Relaxed structures: Fm-3m SrTe(100) on Fm-3m CaO(100)

1 cell of SrTe(100) on 2 of CaO(100), with [01-1] along [001]; the film is strained by +1.5% and +1.5% in the plane and −0.2% along its normal. The learned potential PET-MAD placed the film on the substrate, for up to three pairs of terminations. DFT then relaxed up to 6 Å on each side of the interface, with the rest of the substrate held and the rest of the film rigid, and the same atoms of each slab alone.

The interface (16 Ca, 16 O, 6 Sr and 6 Te atoms), relaxed in r2SCAN+rVV10:
44
Lattice="3.3892 3.3892 0 -3.3892 3.3892 0 0 0 50.4" pbc="T T F"
Ca -1.694 5.081 7.036
Ca 1.695 5.081 7.036
O -0.001 3.386 7.066
O -0.001 6.775 7.066
O 1.694 1.694 9.411
Ca -3.388 3.388 9.401
Ca 0.001 3.388 9.401
O 1.694 5.084 9.411
O 0 0 11.793
Ca -1.695 1.695 11.793
Ca 1.695 1.695 11.793
O 0 3.389 11.793
Ca 0 0 14.19
O -1.695 1.695 14.19
O 1.695 1.695 14.19
Ca 0 3.389 14.19
O 0 0 16.586
Ca -1.695 1.695 16.586
Ca 1.695 1.695 16.586
O 0 3.389 16.586
Ca 0 0 18.983
O -1.695 1.695 18.983
O 1.695 1.695 18.983
Ca 0 3.389 18.983
Ca 1.695 1.695 21.347
O 0.001 0 21.385
Ca -1.694 1.695 21.379
O 0 3.39 21.385
O 1.696 1.696 23.533
Ca 0 0 23.8
Ca 0.001 3.39 23.8
O -1.694 1.695 24.071
Te 1.696 1.696 26.74
Sr -1.693 1.696 26.751
Te -1.693 1.696 30.068
Sr 1.696 1.696 30.09
Sr -1.695 1.695 33.398
Te 1.694 1.695 33.398
Te -1.695 1.695 36.73
Sr 1.694 1.695 36.73
Te 1.698 1.7 40.025
Sr -1.687 1.7 40.067
Sr 1.698 1.699 43.269
Te -1.692 1.701 43.392

The strained slab of Fm-3m SrTe(100) alone (6 Sr and 6 Te atoms), relaxed in r2SCAN+rVV10:
12
Lattice="3.3892 3.3892 0 -3.3892 3.3892 0 0 0 30.24" pbc="T T F"
Te 1.692 1.699 6.793
Sr -1.696 1.696 6.916
Sr 1.692 1.695 10.117
Te -1.698 1.698 10.158
Te 1.689 1.694 13.453
Sr 1.689 5.083 13.453
Sr 1.689 1.694 16.785
Te 1.689 5.083 16.785
Sr -1.692 1.699 20.122
Te 1.693 1.698 20.08
Sr 1.693 1.697 23.324
Te -1.697 1.699 23.447
